Relaxed structures from a DFT study of CH3C(O)CHCCH2 adsorbed on Mo(321)

They can include metastable forms and reference structures, such as a clean host or a free molecule. Learned potentials proposed many of the starting structures, and made any amorphous part.

A slab (C5H6Mo66O), relaxed in rev-vdW-DF2 with the first 30 atoms held:
78
Lattice="9.9571 0 0 -1.9914 11.1768 0 0 0 25" pbc="T T F"
Mo 0 0 6
Mo 7.966 1.863 6
Mo 5.974 3.726 6
Mo 3.983 5.588 6
Mo 1.991 7.451 6
Mo 0 9.314 6
Mo 2.987 0.532 6.841
Mo 0.996 2.395 6.841
Mo 8.961 4.258 6.841
Mo 6.97 6.121 6.841
Mo 4.978 7.983 6.841
Mo 2.987 9.846 6.841
Mo 5.974 1.065 7.683
Mo 3.983 2.927 7.683
Mo 1.991 4.79 7.683
Mo 0 6.653 7.683
Mo 7.966 8.516 7.683
Mo 5.974 10.379 7.683
Mo 8.961 1.597 8.525
Mo 6.97 3.46 8.525
Mo 4.978 5.322 8.525
Mo 2.987 7.185 8.525
Mo 0.996 9.048 8.525
Mo -0.996 10.911 8.525
Mo 3.983 0.266 9.366
Mo 1.991 2.129 9.366
Mo 0 3.992 9.366
Mo 7.966 5.854 9.366
Mo 5.974 7.717 9.366
Mo 3.983 9.58 9.366
Mo 6.984 0.802 10.222
Mo 5.007 2.653 10.221
Mo 3.007 4.514 10.217
Mo 1.022 6.38 10.212
Mo -0.977 8.239 10.214
Mo 6.99 10.104 10.203
Mo 0.038 1.324 11.064
Mo 7.995 3.179 11.099
Mo 6.003 5.018 11.052
Mo 4.029 6.884 11.073
Mo 2.033 8.758 11.063
Mo 0.036 10.617 11.067
Mo 3.031 1.837 11.88
Mo 1.055 3.713 11.902
Mo -0.971 5.55 11.909
Mo 6.996 7.43 11.911
Mo 5.016 9.28 11.897
Mo 3.023 11.152 11.903
Mo 8.025 0.471 12.732
Mo 6.037 2.404 12.838
Mo 4.006 4.232 12.766
Mo 2.039 6.129 12.768
Mo 0.022 7.944 12.768
Mo 8.009 9.834 12.755
Mo 0.975 1.093 13.495
Mo 4.96 6.665 13.483
Mo 2.97 8.535 13.5
Mo 0.978 10.374 13.482
Mo 8.974 2.827 13.594
Mo 6.907 4.832 13.616
Mo 3.895 1.546 14.218
Mo 1.999 3.43 14.22
Mo -0.012 5.256 14.197
Mo 7.908 7.311 14.24
Mo 5.953 9.043 14.25
Mo 4.007 10.861 14.21
C 6.984 3.027 14.848
C 5.971 1.929 15.145
O 8.041 5.461 15.399
H 6.489 1.116 15.753
H 5.197 2.374 15.835
C 8.097 3.122 15.753
C 8.729 4.387 15.981
H 8.321 2.306 16.454
H 0.119 5.614 17.157
C -0.498 4.707 17.256
H 0.159 3.872 17.534
H 8.739 4.878 18.077

A slab (C5H6Mo66O), relaxed in rev-vdW-DF2 with the first 30 atoms held:
78
Lattice="9.9571 0 0 -1.9914 11.1768 0 0 0 25" pbc="T T F"
Mo 0 0 6
Mo 7.966 1.863 6
Mo 5.974 3.726 6
Mo 3.983 5.588 6
Mo 1.991 7.451 6
Mo 0 9.314 6
Mo 2.987 0.532 6.841
Mo 0.996 2.395 6.841
Mo 8.961 4.258 6.841
Mo 6.97 6.121 6.841
Mo 4.978 7.983 6.841
Mo 2.987 9.846 6.841
Mo 5.974 1.065 7.683
Mo 3.983 2.927 7.683
Mo 1.991 4.79 7.683
Mo 0 6.653 7.683
Mo 7.966 8.516 7.683
Mo 5.974 10.379 7.683
Mo 8.961 1.597 8.525
Mo 6.97 3.46 8.525
Mo 4.978 5.322 8.525
Mo 2.987 7.185 8.525
Mo 0.996 9.048 8.525
Mo -0.996 10.911 8.525
Mo 3.983 0.266 9.366
Mo 1.991 2.129 9.366
Mo 0 3.992 9.366
Mo 7.966 5.854 9.366
Mo 5.974 7.717 9.366
Mo 3.983 9.58 9.366
Mo 6.991 0.78 10.216
Mo 5 2.661 10.215
Mo 3.012 4.524 10.214
Mo 1.021 6.383 10.213
Mo -0.971 8.24 10.213
Mo 6.976 10.112 10.223
Mo 0.034 1.299 11.079
Mo 8.008 3.153 11.073
Mo 6.018 5.034 11.057
Mo 4.025 6.904 11.079
Mo 2.036 8.747 11.073
Mo 0.04 10.621 11.063
Mo 3.025 1.855 11.895
Mo 1.03 3.692 11.909
Mo -0.946 5.563 11.896
Mo 7.017 7.414 11.889
Mo 4.991 9.299 11.925
Mo 2.996 11.166 11.867
Mo 6 2.395 12.74
Mo 8.038 9.777 12.74
Mo 7.982 0.495 12.843
Mo 3.997 4.262 12.776
Mo 2.044 6.122 12.77
Mo 0.063 7.963 12.767
Mo 0.948 1.045 13.524
Mo 8.945 2.955 13.513
Mo 6.951 4.795 13.485
Mo 5.007 6.612 13.492
Mo 0.957 10.412 13.454
Mo 3.023 8.508 13.573
Mo 3.949 1.611 14.218
Mo 1.952 3.461 14.221
Mo -0.003 5.301 14.215
Mo 7.959 7.16 14.237
Mo 3.837 11.011 14.238
Mo 6.116 8.958 14.265
C 8.86 1.069 14.947
C 5.828 11.165 15.123
H -0.116 0.76 15.431
H 8.533 2.012 15.478
O 3.769 9.402 15.584
C 5.928 10.189 16.185
C 4.945 9.173 16.278
H 4.444 7.192 16.932
H 6.786 10.168 16.869
C 4.876 8.119 17.335
H 5.873 7.897 17.737
H 4.227 8.463 18.161

A slab (C5H6Mo66O), relaxed in rev-vdW-DF2 with the first 30 atoms held:
78
Lattice="9.9571 0 0 -1.9914 11.1768 0 0 0 25" pbc="T T F"
Mo 0 0 6
Mo 7.966 1.863 6
Mo 5.974 3.726 6
Mo 3.983 5.588 6
Mo 1.991 7.451 6
Mo 0 9.314 6
Mo 2.987 0.532 6.841
Mo 0.996 2.395 6.841
Mo 8.961 4.258 6.841
Mo 6.97 6.121 6.841
Mo 4.978 7.983 6.841
Mo 2.987 9.846 6.841
Mo 5.974 1.065 7.683
Mo 3.983 2.927 7.683
Mo 1.991 4.79 7.683
Mo 0 6.653 7.683
Mo 7.966 8.516 7.683
Mo 5.974 10.379 7.683
Mo 8.961 1.597 8.525
Mo 6.97 3.46 8.525
Mo 4.978 5.322 8.525
Mo 2.987 7.185 8.525
Mo 0.996 9.048 8.525
Mo -0.996 10.911 8.525
Mo 3.983 0.266 9.366
Mo 1.991 2.129 9.366
Mo 0 3.992 9.366
Mo 7.966 5.854 9.366
Mo 5.974 7.717 9.366
Mo 3.983 9.58 9.366
Mo 6.979 0.786 10.21
Mo 4.993 2.652 10.218
Mo 3.008 4.519 10.218
Mo 1.02 6.385 10.216
Mo -0.97 8.246 10.219
Mo 6.993 10.11 10.218
Mo 0.012 1.318 11.022
Mo 8.003 3.167 11.068
Mo 6.013 5.034 11.069
Mo 4.022 6.892 11.063
Mo 2.031 8.776 11.078
Mo 0.033 10.63 11.061
Mo 5.006 0.015 11.937
Mo 3.001 1.86 11.907
Mo 1.017 3.707 11.893
Mo -0.951 5.572 11.894
Mo 7.009 7.427 11.899
Mo 5.017 9.298 11.9
Mo 7.997 0.518 12.767
Mo 6.04 2.382 12.762
Mo 4.01 4.202 12.788
Mo 2.026 6.096 12.775
Mo 0.03 7.988 12.767
Mo 7.984 9.838 12.755
Mo 0.97 1.063 13.492
Mo 8.969 2.96 13.477
Mo 6.943 4.809 13.482
Mo 4.951 6.668 13.482
Mo 2.995 8.54 13.474
Mo 0.983 10.385 13.562
Mo -0.018 5.317 14.236
Mo 7.948 7.144 14.206
Mo 5.968 9.027 14.208
Mo 1.956 3.544 14.288
Mo 3.987 10.875 14.276
Mo 3.954 1.66 14.356
C 2.152 0.565 15.254
O 4.813 0.296 15.941
C 2.394 1.885 15.905
C 0.655 10.507 15.881
H 1.443 2.512 15.999
H -0.032 9.717 16.197
C 1.999 10.429 16.246
H 2.837 1.87 16.915
H 3.585 9.106 16.872
H 1.93 8.476 17.135
C 2.557 9.378 17.152
H 2.581 9.771 18.184

A slab (C5H6Mo66O), relaxed in rev-vdW-DF2 with the first 30 atoms held:
78
Lattice="9.9571 0 0 -1.9914 11.1768 0 0 0 25" pbc="T T F"
Mo 0 0 6
Mo 7.966 1.863 6
Mo 5.974 3.726 6
Mo 3.983 5.588 6
Mo 1.991 7.451 6
Mo 0 9.314 6
Mo 2.987 0.532 6.841
Mo 0.996 2.395 6.841
Mo 8.961 4.258 6.841
Mo 6.97 6.121 6.841
Mo 4.978 7.983 6.841
Mo 2.987 9.846 6.841
Mo 5.974 1.065 7.683
Mo 3.983 2.927 7.683
Mo 1.991 4.79 7.683
Mo 0 6.653 7.683
Mo 7.966 8.516 7.683
Mo 5.974 10.379 7.683
Mo 8.961 1.597 8.525
Mo 6.97 3.46 8.525
Mo 4.978 5.322 8.525
Mo 2.987 7.185 8.525
Mo 0.996 9.048 8.525
Mo -0.996 10.911 8.525
Mo 3.983 0.266 9.366
Mo 1.991 2.129 9.366
Mo 0 3.992 9.366
Mo 7.966 5.854 9.366
Mo 5.974 7.717 9.366
Mo 3.983 9.58 9.366
Mo 6.992 0.783 10.214
Mo 5.008 2.663 10.219
Mo 3.014 4.519 10.21
Mo 1.017 6.381 10.215
Mo -0.971 8.243 10.215
Mo 6.979 10.113 10.224
Mo 0.04 1.303 11.062
Mo 8.012 3.159 11.08
Mo 6.021 5.033 11.066
Mo 4.027 6.894 11.068
Mo 2.036 8.746 11.075
Mo 0.033 10.623 11.06
Mo 2.993 11.161 11.835
Mo 3.039 1.854 11.889
Mo 1.038 3.69 11.909
Mo -0.961 5.568 11.905
Mo 7.003 7.435 11.916
Mo 5.005 9.309 11.942
Mo 8.033 9.782 12.745
Mo 8.005 0.511 12.827
Mo 6.005 2.372 12.757
Mo 4.005 4.26 12.777
Mo 2.016 6.107 12.756
Mo 0.037 7.967 12.774
Mo 0.971 1.046 13.498
Mo 8.958 2.966 13.519
Mo 6.945 4.8 13.486
Mo 4.971 6.596 13.479
Mo 2.988 8.496 13.502
Mo 0.981 10.411 13.451
Mo 3.953 1.59 14.222
Mo 1.984 3.454 14.223
Mo -0.004 5.296 14.21
Mo 7.915 7.193 14.241
Mo 6.009 9.044 14.305
Mo 3.861 10.938 14.269
C 8.996 1.013 14.897
C 6.02 11.079 15.159
H 0.059 0.683 15.307
H 8.728 1.935 15.497
O 4.225 9.214 15.656
C 7.041 0.137 16.213
C 4.077 10.324 16.452
H 7.031 1.069 16.788
H 2.133 9.818 17.19
C 3.072 10.259 17.55
H 4.858 0.084 17.951
H 3.454 9.625 18.368

A slab (C5H6Mo66O), relaxed in rev-vdW-DF2 with the first 30 atoms held:
78
Lattice="9.9571 0 0 -1.9914 11.1768 0 0 0 25" pbc="T T F"
Mo 0 0 6
Mo 7.966 1.863 6
Mo 5.974 3.726 6
Mo 3.983 5.588 6
Mo 1.991 7.451 6
Mo 0 9.314 6
Mo 2.987 0.532 6.841
Mo 0.996 2.395 6.841
Mo 8.961 4.258 6.841
Mo 6.97 6.121 6.841
Mo 4.978 7.983 6.841
Mo 2.987 9.846 6.841
Mo 5.974 1.065 7.683
Mo 3.983 2.927 7.683
Mo 1.991 4.79 7.683
Mo 0 6.653 7.683
Mo 7.966 8.516 7.683
Mo 5.974 10.379 7.683
Mo 8.961 1.597 8.525
Mo 6.97 3.46 8.525
Mo 4.978 5.322 8.525
Mo 2.987 7.185 8.525
Mo 0.996 9.048 8.525
Mo -0.996 10.911 8.525
Mo 3.983 0.266 9.366
Mo 1.991 2.129 9.366
Mo 0 3.992 9.366
Mo 7.966 5.854 9.366
Mo 5.974 7.717 9.366
Mo 3.983 9.58 9.366
Mo 6.986 0.789 10.232
Mo 4.995 2.651 10.24
Mo 3.012 4.513 10.207
Mo 1.013 6.386 10.204
Mo -0.977 8.242 10.207
Mo 6.981 10.113 10.227
Mo 0.015 1.311 11.026
Mo 8.006 3.166 11.085
Mo 6.022 5.027 11.067
Mo 4.026 6.891 11.068
Mo 2.029 8.767 11.064
Mo 0.044 10.631 11.062
Mo 3.024 1.862 11.911
Mo 1.021 3.7 11.908
Mo -0.949 5.576 11.897
Mo 7.002 7.411 11.899
Mo 5.008 9.29 11.913
Mo 3.029 11.167 11.895
Mo 2.041 6.11 12.74
Mo 8.012 9.775 12.738
Mo 8.003 0.542 12.842
Mo 5.983 2.374 12.788
Mo 3.996 4.25 12.796
Mo 0.038 7.956 12.756
Mo 0.973 0.994 13.511
Mo 6.953 4.807 13.49
Mo 4.967 6.647 13.499
Mo 2.982 8.555 13.493
Mo 0.983 10.371 13.488
Mo 8.942 2.986 13.567
Mo 0.024 5.375 14.217
Mo 7.913 7.172 14.241
Mo 6.015 8.987 14.229
Mo 3.904 10.883 14.247
Mo 3.876 1.518 14.275
Mo 2.016 3.603 14.268
C 9.058 1.036 14.726
C 8.044 0.027 15.204
C 0.151 1.78 15.398
H -0.011 2.864 15.707
C 1.466 1.212 15.751
O 2.484 2.18 15.828
H 6.573 10.362 15.774
H 7.345 0.507 15.936
H -1.171 10.499 16.561
C 1.592 0.083 16.742
H 0.585 10.774 16.672
H 1.47 0.478 17.767
